Relaxed structures: P4/nmm BiOCl(001) on Fm-3m CaS(100)

1 cell of BiOCl(001) on 1 of CaS(100), with [010] along [011]; the film is strained by +3.2% and +3.2% in the plane and −4.4% along its normal. The learned potential PET-MAD placed the film on the substrate, for up to three pairs of terminations. DFT then relaxed up to 6 Å on each side of the interface, with the rest of the substrate held and the rest of the film rigid, and the same atoms of each slab alone.

The interface (6 Bi, 7 Ca, 6 Cl, 6 O and 7 S atoms), relaxed in r2SCAN+rVV10:
32
Lattice="4.0193 0 0 0 4.0193 0 0 0 51.84" pbc="T T F"
S 2.013 2.008 6.502
Ca 0.003 4.017 6.584
Ca 2.012 2.009 9.342
S 0.001 4.019 9.377
Ca 0 0 12.2
S 2.01 2.01 12.2
S 0 0 15.042
Ca 2.01 2.01 15.042
Ca 0 0 17.884
S 2.01 2.01 17.884
S 4.018 0.004 20.714
Ca 2.009 2.014 20.743
Ca 4.018 0.008 23.499
S 2.008 2.018 23.633
Cl 4.016 0.019 26.278
Bi 2.006 2.031 27.477
O 2.006 0.021 28.688
O 4.016 2.031 28.688
Bi 4.016 0.022 29.888
Cl 2.006 2.03 31.183
Cl 4.016 0.021 33.237
Bi 2.007 2.03 34.521
O 2.007 0.019 35.727
O 4.016 2.03 35.728
Bi 4.016 0.019 36.933
Cl 2.006 2.03 38.211
Cl 4.016 0.021 40.265
Bi 1.993 2.032 41.56
O 2.001 0.021 42.755
O 4.01 2.033 42.757
Bi 3.993 0.011 43.957
Cl 2.013 2.046 45.28

The strained slab of P4/nmm BiOCl(001) alone (6 Bi, 6 Cl and 6 O atoms), relaxed in r2SCAN+rVV10:
18
Lattice="4.0193 0 0 0 4.0193 0 0 0 33.6" pbc="T T F"
Cl 0.002 0.043 7.256
Bi 1.996 2.028 8.575
O 2.004 0.032 9.774
O 4.013 2.038 9.774
Bi 4.009 0.028 10.974
Cl 2.007 2.039 12.257
Cl 4.017 0.03 14.311
Bi 2.008 2.038 15.595
O 2.008 0.028 16.801
O 4.017 2.038 16.803
Bi 4.017 0.028 18.007
Cl 2.007 2.039 19.285
Cl 4.017 0.03 21.339
Bi 1.994 2.04 22.634
O 2.002 0.029 23.829
O 4.01 2.042 23.831
Bi 3.994 0.019 25.031
Cl 2.014 2.054 26.354
